Relaxed structures: I4/mmm In(110) on P6/mmm LaZn5(10-10)

8 cells of In(110) on 4 of LaZn5(10-10), with [1-11] along [1-213]; the film is strained by +3.0% and −0.4% in the plane and −2.1% along its normal. The learned potential PET-MAD placed the film on the substrate, for up to three pairs of terminations. DFT then relaxed up to 6 Å on each side of the interface, with the rest of the substrate held and the rest of the film rigid, and the same atoms of each slab alone.

The interface (In40La12Zn60), relaxed in r2SCAN+rVV10:
112
Lattice="4.1829 5.4098 0 -12.5488 5.4098 0 0 0 38.4" pbc="T T F"
Zn -8.375 5.402 7.385
Zn -4.192 5.402 7.385
Zn -0.009 5.402 7.385
Zn 4.174 5.402 7.385
Zn -2.099 1.282 8.154
Zn -6.28 4.118 8.158
Zn -2.097 4.118 8.158
Zn 2.086 4.118 8.158
Zn -10.464 6.692 8.154
Zn -6.282 6.692 8.154
Zn -2.099 6.692 8.154
Zn -6.28 9.527 8.158
Zn -4.189 2.699 8.489
Zn -0.006 2.699 8.489
Zn -8.372 8.109 8.489
Zn -4.189 8.109 8.489
Zn -2.093 2.702 10.331
Zn 2.09 2.702 10.331
Zn -6.276 8.112 10.331
Zn -2.093 8.112 10.331
La -8.364 5.408 10.368
La -4.181 5.408 10.368
La 0.002 5.408 10.368
La -8.364 10.818 10.368
Zn -4.183 2.702 11.9
Zn 0 2.702 11.9
Zn -8.366 8.112 11.9
Zn -4.183 8.112 11.9
Zn -2.091 1.353 12.642
Zn -6.274 4.057 12.642
Zn -2.091 4.057 12.642
Zn 2.091 4.057 12.642
Zn -10.457 6.762 12.642
Zn -6.274 6.762 12.642
Zn -2.091 6.762 12.642
Zn -6.274 9.467 12.642
Zn 0 0 13.423
Zn -8.366 5.41 13.423
Zn -4.183 5.41 13.423
Zn 0 5.41 13.423
La -4.179 2.707 14.977
La 0.012 2.705 14.981
Zn -10.461 5.414 14.988
Zn -6.285 5.399 14.978
Zn -2.081 5.423 14.977
Zn 2.098 5.406 14.986
La -8.377 8.114 14.984
La -4.188 8.114 14.98
Zn 0.001 0.001 16.541
Zn -8.382 5.402 16.543
Zn -4.182 5.411 16.505
Zn 0.018 5.419 16.534
Zn -2.068 1.367 17.321
Zn -6.285 4.075 17.327
Zn -2.069 4.074 17.319
Zn -6.292 6.746 17.325
Zn -2.078 6.749 17.324
Zn -6.297 9.453 17.33
Zn 2.107 4.091 17.35
Zn -10.469 6.727 17.353
Zn -4.165 2.727 18.05
Zn 0.009 2.723 18.089
Zn -8.371 8.088 18.096
Zn -4.198 8.097 18.055
Zn -6.269 2.706 19.557
Zn 2.09 2.709 19.561
La -4.181 5.415 19.591
Zn -2.069 2.777 19.651
La -8.425 5.324 19.667
La 4.178 5.404 19.691
La 0.068 5.493 19.653
Zn -6.295 8.055 19.67
In -4.651 2.835 21.85
In 0.563 2.981 21.848
In -8.943 7.811 21.864
In -3.68 7.975 21.861
In -2.091 4.685 21.997
In -6.258 6.18 21.993
In -1.945 1.226 22.067
In -6.432 9.661 22.134
In -8.343 4.997 23.932
In 0.126 5.71 23.927
In 3.26 4.439 24.102
In -4.154 5.385 24.173
In -11.109 6.774 24.264
In -1.627 3.093 24.514
In -6.612 7.695 24.546
In -2.019 8.072 24.491
In -1.227 1.018 26.647
In -3.841 3.047 26.647
In 0.865 3.723 26.647
In -6.455 5.076 26.647
In -1.75 5.752 26.647
In -9.07 7.104 26.647
In -4.364 7.781 26.647
In -6.978 9.809 26.647
In -6.193 2.704 28.933
In -1.487 3.38 28.933
In -8.807 4.732 28.933
In -4.102 5.409 28.933
In 0.604 6.085 28.933
In -11.422 6.761 28.933
In -6.716 7.437 28.933
In -9.33 9.466 28.933
In -1.226 1.017 31.22
In -3.84 3.046 31.22
In 0.866 3.722 31.22
In -6.454 5.074 31.22
In -1.748 5.751 31.22
In -9.069 7.103 31.22
In -4.363 7.779 31.22
In -6.977 9.808 31.22

The strained slab of I4/mmm In(110) alone (In40), relaxed in r2SCAN+rVV10:
40
Lattice="4.1829 5.4098 0 -12.5488 5.4098 0 0 0 22.4" pbc="T T F"
In -1.22 1.014 6.501
In -3.835 3.043 6.499
In 0.874 3.721 6.498
In -6.454 5.066 6.495
In -1.737 5.746 6.496
In -9.061 7.104 6.493
In -4.358 7.771 6.493
In -6.975 9.796 6.497
In -6.19 2.703 8.828
In -1.483 3.379 8.83
In -8.805 4.731 8.823
In -4.096 5.411 8.823
In 0.608 6.083 8.829
In -11.412 6.76 8.823
In -6.711 7.431 8.828
In -9.325 9.464 8.832
In -1.217 1.014 11.216
In -3.831 3.042 11.216
In 0.875 3.719 11.216
In -6.445 5.071 11.216
In -1.74 5.747 11.216
In -9.06 7.1 11.216
In -4.354 7.776 11.216
In -6.968 9.805 11.216
In -6.183 2.699 13.502
In -1.477 3.375 13.502
In -8.797 4.728 13.502
In -4.091 5.404 13.502
In 0.615 6.08 13.502
In -11.412 6.756 13.502
In -6.706 7.432 13.502
In -9.32 9.461 13.502
In -1.215 1.012 15.789
In -3.83 3.041 15.789
In 0.876 3.717 15.789
In -6.444 5.07 15.789
In -1.738 5.746 15.789
In -9.058 7.098 15.789
In -4.353 7.775 15.789
In -6.967 9.803 15.789

The interface (In40La12Zn60), relaxed in r2SCAN+rVV10:
112
Lattice="4.1829 5.4098 0 -12.5488 5.4098 0 0 0 38.4" pbc="T T F"
Zn -2.096 1.277 7.512
Zn -6.28 4.127 7.516
Zn -2.097 4.127 7.516
Zn 2.086 4.127 7.516
Zn -10.462 6.687 7.512
Zn -6.279 6.687 7.512
Zn -2.096 6.687 7.512
Zn -6.28 9.537 7.516
Zn -4.189 2.7 7.866
Zn -0.006 2.7 7.866
Zn -8.372 8.11 7.866
Zn -4.189 8.11 7.866
La -8.365 5.407 9.526
La -4.182 5.407 9.526
La 0.001 5.407 9.526
La -8.365 10.817 9.526
Zn -2.094 2.702 9.687
Zn 2.089 2.702 9.687
Zn -6.277 8.112 9.687
Zn -2.094 8.112 9.687
Zn -4.185 2.702 11.153
Zn -0.002 2.702 11.153
Zn -8.368 8.111 11.153
Zn -4.185 8.111 11.153
Zn -2.093 1.341 11.927
Zn -6.275 4.071 11.92
Zn -2.092 4.071 11.92
Zn 2.09 4.071 11.92
Zn -10.459 6.751 11.927
Zn -6.276 6.751 11.927
Zn -2.093 6.751 11.927
Zn -6.275 9.48 11.92
Zn 0 0 12.667
Zn -8.366 5.41 12.667
Zn -4.183 5.41 12.667
Zn 0 5.41 12.667
La -4.183 2.705 14.229
La 0 2.705 14.229
Zn -10.457 5.41 14.229
Zn -6.274 5.41 14.229
Zn -2.091 5.41 14.229
Zn 2.091 5.41 14.229
La -8.366 8.115 14.229
La -4.183 8.115 14.229
Zn -0.016 5.401 15.743
Zn -12.534 5.415 15.839
Zn -8.358 5.408 15.796
Zn -4.209 5.421 15.757
Zn -2.125 4.043 16.523
Zn -2.11 1.3 16.56
Zn -6.273 4.081 16.576
Zn 2.083 4.064 16.579
Zn -2.116 6.722 16.55
Zn -10.417 6.759 16.624
Zn -6.285 6.762 16.598
Zn -6.272 9.518 16.622
Zn -4.199 2.626 17.295
Zn 0.003 2.649 17.268
Zn -4.181 8.136 17.349
Zn -8.371 8.216 17.382
Zn -2.098 2.666 18.753
La -0.101 5.253 18.829
Zn -2.03 8.068 18.806
Zn 2.047 2.733 18.907
La -4.151 5.338 18.884
La -8.291 5.475 18.947
Zn -6.26 8.158 18.857
La -0.075 0.17 19.008
Zn -4.086 8.096 20.211
Zn -4.102 2.516 20.31
Zn -8.356 8.224 20.345
Zn 0.679 3.303 21.09
In -1.941 3.688 21.384
In -5.989 4.102 21.421
In -10.381 6.602 21.403
In -2.123 6.559 21.439
In -6.154 6.976 21.507
In 1.317 5.919 21.752
In -8.414 10.139 22.196
In -8.888 4.301 22.262
In -0.724 1.816 23.702
In -8.327 7.234 23.671
In -3.732 2.891 23.887
In 1.712 3.618 23.934
In -3.864 7.335 23.972
In -1.152 5.433 24.11
In -6.178 4.988 24.25
In -6.609 9.802 24.496
In -5.837 2.592 26.408
In -1.131 3.268 26.408
In -8.451 4.62 26.408
In -3.745 5.297 26.408
In 0.961 5.973 26.408
In -11.065 6.649 26.408
In -6.36 7.325 26.408
In -8.974 9.354 26.408
In -0.868 0.896 28.694
In -3.483 2.925 28.694
In 1.223 3.601 28.694
In -6.097 4.953 28.694
In -1.391 5.629 28.694
In -8.711 6.982 28.694
In -4.006 7.658 28.694
In -6.62 9.687 28.694
In -5.835 2.591 30.981
In -1.13 3.267 30.981
In -8.45 4.619 30.981
In -3.744 5.295 30.981
In 0.962 5.972 30.981
In -11.064 6.648 30.981
In -6.358 7.324 30.981
In -8.973 9.353 30.981

The interface (In40La12Zn60), relaxed in r2SCAN+rVV10:
112
Lattice="4.1829 5.4098 0 -12.5488 5.4098 0 0 0 38.4" pbc="T T F"
La -4.185 2.705 7.58
La -0.002 2.705 7.58
La -8.368 8.115 7.58
La -4.185 8.115 7.58
Zn -10.461 5.41 7.669
Zn -6.278 5.41 7.669
Zn -2.095 5.41 7.669
Zn 2.088 5.41 7.669
Zn -0.004 0.002 9.118
Zn -8.37 5.412 9.118
Zn -4.187 5.412 9.118
Zn -0.004 5.412 9.118
Zn -2.095 1.387 9.891
Zn -6.278 4.02 9.888
Zn -2.095 4.02 9.888
Zn 2.088 4.02 9.888
Zn -10.461 6.797 9.891
Zn -6.278 6.797 9.891
Zn -2.095 6.797 9.891
Zn -6.278 9.43 9.888
Zn -4.186 2.704 10.677
Zn -0.003 2.704 10.677
Zn -8.369 8.114 10.677
Zn -4.186 8.114 10.677
La 0.001 0 12.207
Zn -2.094 2.702 12.214
Zn 2.089 2.702 12.214
La -8.364 5.41 12.207
La -4.181 5.41 12.207
La 0.002 5.41 12.207
Zn -6.277 8.112 12.214
Zn -2.094 8.112 12.214
Zn -4.183 2.705 13.733
Zn 0 2.705 13.733
Zn -8.366 8.115 13.733
Zn -4.183 8.115 13.733
Zn -2.091 1.353 14.514
Zn -6.274 4.057 14.514
Zn -2.091 4.057 14.514
Zn 2.091 4.057 14.514
Zn -10.457 6.762 14.514
Zn -6.274 6.762 14.514
Zn -2.091 6.762 14.514
Zn -6.274 9.467 14.514
Zn -8.368 5.41 15.278
Zn -4.185 5.42 15.29
Zn 0 5.411 15.276
Zn -8.364 10.806 15.29
La -4.177 2.703 16.834
La 0.001 2.705 16.833
La -8.357 8.09 16.842
La -4.188 8.138 16.83
Zn -10.443 5.397 16.867
Zn -6.289 5.414 16.855
Zn -2.08 5.4 16.852
Zn 2.086 5.41 16.853
Zn -4.175 5.432 18.488
Zn -8.365 10.802 18.505
Zn 0.004 5.405 18.579
Zn -8.368 5.397 18.665
Zn -2.074 1.406 19.084
Zn -6.261 3.99 19.063
Zn -2.106 3.983 19.078
Zn 2.096 4.006 19.084
Zn -10.456 6.836 19.053
Zn -6.276 6.816 19.071
Zn -2.079 6.813 19.055
Zn -6.272 9.404 19.108
Zn -4.181 8.05 19.925
Zn -4.185 2.634 20
Zn 0.009 2.733 19.99
Zn -8.337 8.158 19.981
In -4.33 5.231 21.358
In -12.444 5.522 21.384
In 0.059 5.36 21.488
In -7.372 6.189 21.717
In -2.206 7.815 21.84
In -2.088 2.702 21.894
In -10.354 8.206 21.866
In -5.511 9.376 21.89
In -2.324 5.174 23.887
In 2.279 5.486 23.895
In -5.086 6.939 23.976
In -7.776 8.828 23.961
In -4.327 2.291 24.099
In 0.097 2.881 24.136
In -7.116 4.219 24.15
In -9.854 6.174 24.097
In -2.166 2.527 26.367
In -4.78 4.555 26.367
In -0.075 5.232 26.367
In -12.101 5.908 26.367
In -7.395 6.584 26.367
In -2.689 7.26 26.367
In -10.009 8.613 26.367
In -5.303 9.289 26.367
In -4.518 2.183 28.653
In 0.188 2.86 28.653
In -7.132 4.212 28.653
In -2.426 4.888 28.653
In 2.279 5.564 28.653
In -9.746 6.241 28.653
In -5.041 6.917 28.653
In -7.655 8.945 28.653
In -2.165 2.525 30.939
In -4.779 4.554 30.939
In -0.073 5.23 30.939
In -12.099 5.907 30.939
In -7.393 6.583 30.939
In -2.688 7.259 30.939
In -10.008 8.611 30.939
In -5.302 9.288 30.939
